Relaxed crystal structures

SrCaPdO3 (Imm2), relaxed in r2SCAN+rVV10:
{"group": "Imm2", "cell": {"a": 3.386, "b": 3.943, "c": 12.503}, "sites": [["Sr", "2a", 0, 0, 0], ["Ca", "2a", 0, 0, 0.2967], ["Pd", "2a", 0, 0, 0.6472], ["O", "2a", 0, 0, 0.482], ["O", "2a", 0, 0, 0.8085], ["O", "2b", 0, 0.5, 0.6617]]}

Sr2O(O2) (C2/m), relaxed in r2SCAN+rVV10:
{"group": "C2/m", "cell": {"a": 7.001, "b": 3.584, "c": 6.898, "beta": 118.83}, "sites": [["Sr", "4i", 0.7647, 0, 0.2401], ["O", "2a", 0, 0, 0], ["O", "4i", 0.4416, 0, 0.5639]]}

Sr2O(O2) (P4/mmm), relaxed in r2SCAN+rVV10:
{"group": "P4/mmm", "cell": {"a": 3.538, "c": 6.266}, "sites": [["Sr", "1a", 0, 0, 0], ["Sr", "1d", 0.5, 0.5, 0.5], ["O", "1c", 0.5, 0.5, 0], ["O", "2g", 0, 0, 0.3832]]}
